Relaxed structures: C2/c Li3TaO4(001) on P42/ncm AuI(001)

1 cell of Li3TaO4(001) on 2 of AuI(001), with [1-10] along [110]; the film is strained by +1.5% and +1.1% in the plane and −0.9% along its normal. The learned potential PET-MAD placed the film on the substrate, for up to three pairs of terminations. DFT then relaxed up to 6 Å on each side of the interface, with the rest of the substrate held and the rest of the film rigid, and the same atoms of each slab alone.

The interface (12 Au, 12 I, 30 Li, 40 O and 10 Ta atoms), relaxed in r2SCAN+rVV10:
104
Lattice="4.2777 4.2777 0 -4.2777 4.2777 0 0 0 53.76" pbc="T T F"
I 0 2.143 6.885
I 0 6.42 6.885
Au 1.066 1.072 9.049
Au 1.066 5.349 9.049
Au -1.066 3.21 9.051
Au -1.066 7.488 9.051
I -2.139 4.278 11.21
I 2.139 4.278 11.21
I 0 2.139 13.918
I 0 6.417 13.918
Au -1.069 1.069 16.064
Au -3.208 3.208 16.064
Au 1.069 3.208 16.064
Au -1.069 5.347 16.064
I -2.139 4.278 18.21
I 2.139 4.278 18.21
I 0.021 2.137 20.888
I 0.03 6.417 20.978
Au 1.116 1.118 23.049
Au -1.002 3.222 23.048
Au 1.145 5.369 23.117
Au -1.011 7.537 23.112
I -1.965 4.427 25.171
I 2.293 4.397 25.276
O -0.356 7.702 28.042
O -0.876 3.329 28.068
Li 1.078 3.13 28.19
Li -0.706 5.753 28.165
Li -0.723 1.23 28.255
O -2.753 5.479 28.312
Ta -2.76 3.593 28.377
O 1.464 5.693 28.361
O -2.793 3.323 30.247
O 1.412 3.486 30.205
Li -0.746 7.637 30.172
Ta 1.312 5.353 30.261
O -0.561 5.581 30.344
Li -2.593 5.779 30.299
O -0.847 1.248 30.365
Li -0.688 3.35 30.353
O 1.601 5.55 32.231
Ta -0.546 1.116 32.326
Li -2.821 3.384 32.264
O -2.943 5.549 32.266
Li -0.865 5.755 32.321
O -0.672 3.256 32.406
Li 1.501 3.34 32.436
O -0.674 7.79 32.385
O -0.708 1.409 34.279
O -0.683 5.426 34.303
Li 1.392 5.6 34.275
O -2.718 3.417 34.417
O 1.307 3.384 34.444
Ta -0.836 3.542 34.358
Li -0.501 7.472 34.364
Li -2.83 5.554 34.456
Li -0.685 1.273 36.305
O -0.538 3.397 36.317
O -0.801 7.661 36.342
Li -3.029 3.196 36.395
Ta 1.593 3.546 36.402
O 1.482 5.431 36.454
Li -0.639 5.6 36.482
O -2.82 5.68 36.482
Li -0.749 3.333 38.355
O 1.441 3.259 38.357
O -2.866 3.507 38.387
Ta -2.975 5.392 38.436
Li 1.637 5.739 38.443
O -0.58 1.28 38.496
O -0.84 5.536 38.521
Li -0.7 7.665 38.534
Li 1.445 3.378 40.382
O 1.336 5.516 40.421
O -2.685 5.554 40.394
Li -0.891 1.464 40.473
O -0.701 3.509 40.538
Ta -0.546 5.392 40.481
Li -2.779 3.339 40.562
O -0.673 7.529 40.56
O -0.71 1.149 42.446
Li -2.882 5.599 42.406
O -0.711 5.678 42.428
Li -0.508 3.177 42.516
Ta 3.446 3.545 42.515
O -2.99 3.381 42.593
O 1.565 3.379 42.572
Li 1.449 5.559 42.567
Li -0.699 5.582 44.428
Li 1.208 3.132 44.535
O -0.819 3.341 44.479
O -0.537 7.692 44.473
Ta -2.692 3.574 44.578
O -2.778 5.445 44.628
O 1.381 5.61 44.584
Li -0.633 1.292 44.665
O -2.825 3.257 46.467
O 1.326 3.425 46.52
Ta 1.35 5.304 46.454
Li -2.416 5.803 46.645
Li -0.598 7.743 46.645
Li -0.686 3.115 46.697
O -1.07 1.195 46.846
O -0.477 5.644 46.886

The strained slab of C2/c Li3TaO4(001) alone (30 Li, 40 O and 10 Ta atoms), relaxed in r2SCAN+rVV10:
80
Lattice="4.2777 4.2777 0 -4.2777 4.2777 0 0 0 32" pbc="T T F"
O -0.887 3.309 6.541
O -0.297 7.739 6.569
Li -0.678 5.813 6.701
Li -0.769 1.209 6.755
Li 1.051 3.134 6.765
O -2.694 5.508 6.888
O 1.465 5.7 6.948
Ta -2.721 3.628 6.961
O -2.753 3.343 8.83
O 1.413 3.5 8.788
Ta 1.325 5.37 8.838
Li -0.727 7.657 8.761
O -0.831 1.255 8.948
O -0.546 5.605 8.936
Li -2.575 5.799 8.879
Li -0.671 3.361 8.988
O 1.619 5.563 10.818
Ta -0.534 1.123 10.91
Li -2.809 3.392 10.85
O -2.931 5.561 10.852
Li -0.854 5.768 10.907
O -0.657 3.268 10.993
Li 1.512 3.353 11.021
O -0.659 7.798 10.97
O -0.693 1.419 12.864
Ta -0.821 3.552 12.943
O -0.668 5.437 12.888
Li 1.406 5.61 12.86
Li -0.486 7.482 12.949
O -2.704 3.428 13.002
O 1.321 3.394 13.028
Li -2.816 5.564 13.041
Li -0.671 1.283 14.89
O -0.524 3.408 14.902
O -0.787 7.672 14.927
Li -3.014 3.207 14.98
Ta 1.607 3.556 14.987
O 1.496 5.441 15.039
Li -0.624 5.61 15.067
O -2.806 5.69 15.067
Li -0.734 3.343 16.94
O 1.456 3.269 16.942
O -2.852 3.517 16.972
Ta -2.961 5.402 17.021
Li 1.652 5.749 17.027
O -0.566 1.29 17.081
O -0.826 5.547 17.106
Li -0.686 7.676 17.119
Li 1.46 3.388 18.967
O 1.351 5.527 19.006
O -2.671 5.564 18.979
Li -0.877 1.474 19.058
Li -2.764 3.349 19.147
O -0.687 3.519 19.123
Ta -0.532 5.402 19.066
O -0.658 7.539 19.145
O -0.695 1.159 21.031
Li -2.867 5.609 20.991
O -0.697 5.688 21.013
Li -0.494 3.188 21.101
Ta 3.461 3.556 21.1
O -2.976 3.392 21.178
O 1.579 3.389 21.157
Li 1.464 5.569 21.152
Li -0.684 5.592 23.013
Li 1.222 3.142 23.12
O -0.804 3.351 23.064
O -0.522 7.703 23.058
Li -0.619 1.303 23.25
Ta -2.678 3.584 23.163
O -2.764 5.455 23.213
O 1.396 5.62 23.169
Ta 1.364 5.315 25.039
O -2.811 3.267 25.052
O 1.34 3.436 25.105
Li -2.402 5.813 25.23
Li -0.583 7.754 25.23
Li -0.672 3.126 25.282
O -1.056 1.206 25.431
O -0.462 5.655 25.471

The interface (12 Au, 12 I, 30 Li, 40 O and 10 Ta atoms), relaxed in r2SCAN+rVV10:
104
Lattice="4.2777 4.2777 0 -4.2777 4.2777 0 0 0 53.76" pbc="T T F"
I 0 2.143 6.852
I 0 6.42 6.852
Au 1.066 1.072 9.016
Au -1.066 3.21 9.017
Au 1.066 5.349 9.016
Au -1.066 7.488 9.017
I -2.139 4.278 11.177
I 2.139 4.278 11.177
I 0 2.139 13.884
I 0 6.417 13.884
Au -1.069 1.069 16.03
Au -3.208 3.208 16.03
Au 1.069 3.208 16.03
Au -1.069 5.347 16.03
I -2.139 4.278 18.177
I 2.139 4.278 18.177
I -0.026 2.123 20.868
I -0.023 6.391 20.95
Au 0.995 1.03 23.029
Au -1.11 3.151 23.028
Au 3.134 3.153 23.086
Au 1.021 5.279 23.092
I -2.314 4.115 25.154
I 2.005 4.14 25.25
O -1.206 3.054 28.046
O -1.312 6.81 28.04
Li 0.882 2.866 28.149
Li -1.054 1.08 28.165
Li 0.64 7.157 28.245
O -3.365 4.952 28.3
O 0.703 5.013 28.348
Ta -1.48 4.933 28.36
Ta 1.044 4.876 30.245
O -1.208 4.956 30.232
O 2.907 5.016 30.193
Li -1.279 7.143 30.16
Li 0.615 0.935 30.282
O 0.885 2.989 30.332
Li -1.211 2.828 30.362
O 0.827 6.982 30.352
O 0.829 5.147 32.22
Li 1.043 2.66 32.306
O -3.459 4.876 32.256
Li -1.349 5.042 32.252
Ta 0.684 7.268 32.312
O -1.45 2.848 32.398
Li 2.976 5.008 32.423
O -1.194 7.136 32.376
O 0.72 2.836 34.295
Li 0.836 5.003 34.258
Li -1.507 6.926 34.348
O 0.983 7.127 34.27
Ta -1.164 2.998 34.355
O -1.275 4.883 34.407
Li -3.395 5.052 34.434
O 2.979 5.132 34.435
O -1.315 2.711 36.309
O 2.933 2.959 36.34
Li 0.772 7.062 36.308
Ta 2.824 4.844 36.389
O 0.941 5.009 36.449
Li -1.119 5.191 36.395
O 0.681 0.71 36.474
Li 0.821 2.839 36.487
Li -1.311 2.83 38.335
O 3.114 5.006 38.347
Ta -3.303 4.844 38.434
O -1.42 4.968 38.374
Li 0.63 5.193 38.425
O 0.848 2.703 38.513
Li -1.258 7.069 38.515
O 0.82 7.239 38.49
O 0.81 0.861 40.389
O 0.835 4.878 40.413
Li 2.91 5.052 40.385
O -1.2 2.869 40.527
Ta 0.682 2.994 40.467
Li 1.017 6.924 40.474
O 2.824 2.836 40.553
Li -1.312 5.006 40.566
O 0.974 2.841 42.418
Li -3.456 5.006 42.401
O 0.722 7.134 42.437
Li -1.537 2.667 42.513
Ta -1.158 7.265 42.507
O 2.984 4.874 42.564
Li 0.878 5.046 42.565
O -1.301 5.151 42.592
Li 0.692 2.817 44.386
O -1.374 2.991 44.486
Li 3.196 5.201 44.541
O -1.287 6.983 44.466
Ta -1.522 4.883 44.578
O 0.731 4.918 44.582
O -3.388 5.035 44.619
Li 0.814 7.142 44.665
Ta 1.037 4.9 46.455
O 2.916 4.909 46.517
O -1.202 5.028 46.462
Li -1.053 7.139 46.606
Li 0.579 1.135 46.653
Li -1.4 2.92 46.727
O 0.863 6.758 46.842
O 0.688 3.086 46.917

The strained slab of C2/c Li3TaO4(001) alone (30 Li, 40 O and 10 Ta atoms), relaxed in r2SCAN+rVV10:
80
Lattice="4.2777 4.2777 0 -4.2777 4.2777 0 0 0 33.6" pbc="T T F"
O -1.178 3.08 7.299
O -1.35 6.757 7.364
Li -1.064 1.124 7.541
Li 0.905 2.919 7.461
Li 0.572 7.139 7.588
O -3.394 4.901 7.682
Ta -1.515 4.901 7.748
O 0.702 5.021 7.74
O -1.226 4.92 9.619
Ta 1.033 4.875 9.626
O 2.897 5.025 9.58
Li -1.303 7.126 9.557
Li 0.599 0.91 9.662
O 0.881 2.984 9.718
O 0.798 6.976 9.742
Li -1.188 2.818 9.819
O -3.475 4.867 11.646
Li -1.363 5.031 11.642
O 0.814 5.143 11.609
Li 1.037 2.652 11.697
Ta 0.665 7.259 11.703
O -1.465 2.841 11.789
Li 2.958 4.999 11.817
O -1.214 7.128 11.766
Li 0.821 4.996 13.648
O 0.705 2.829 13.685
Ta -1.178 2.991 13.745
Li -1.522 6.92 13.738
O 0.968 7.121 13.66
O -1.29 4.877 13.797
Li -3.41 5.045 13.825
O 2.964 5.125 13.825
O -1.33 2.704 15.7
O 2.918 2.953 15.73
Li 0.758 7.056 15.698
Ta 2.809 4.838 15.779
O 0.926 5.003 15.839
Li -1.134 5.184 15.786
O 0.666 0.704 15.864
Li 0.806 2.833 15.877
Li -1.326 2.823 17.725
O 3.099 5 17.737
Ta -3.318 4.838 17.824
O -1.435 4.962 17.764
Li 0.615 5.187 17.816
O 0.834 2.697 17.903
Li -1.272 7.062 17.905
O 0.805 7.232 17.881
O 0.795 0.854 19.779
O 0.82 4.872 19.803
Li 2.895 5.045 19.775
O 2.81 2.829 19.944
O -1.215 2.863 19.917
Ta 0.668 2.987 19.858
Li 1.002 6.917 19.864
Li -1.327 5 19.956
O 0.959 2.834 21.808
Li -3.471 5 21.792
O 0.707 7.128 21.827
Li -1.552 2.661 21.903
Ta -1.172 7.258 21.897
O 2.969 4.867 21.955
Li 0.863 5.04 21.955
O -1.316 5.144 21.982
Li 0.677 2.81 23.777
O -1.389 2.984 23.877
Li 3.182 5.194 23.931
O -1.302 6.976 23.856
Ta -1.536 4.877 23.968
O 0.716 4.912 23.973
O -3.402 5.029 24.009
Li 0.799 7.136 24.055
Ta 1.022 4.894 25.846
O 2.901 4.902 25.907
O -1.216 5.022 25.852
Li 0.564 1.129 26.043
Li -1.068 7.133 25.997
Li -1.415 2.914 26.118
O 0.849 6.752 26.232
O 0.673 3.079 26.308
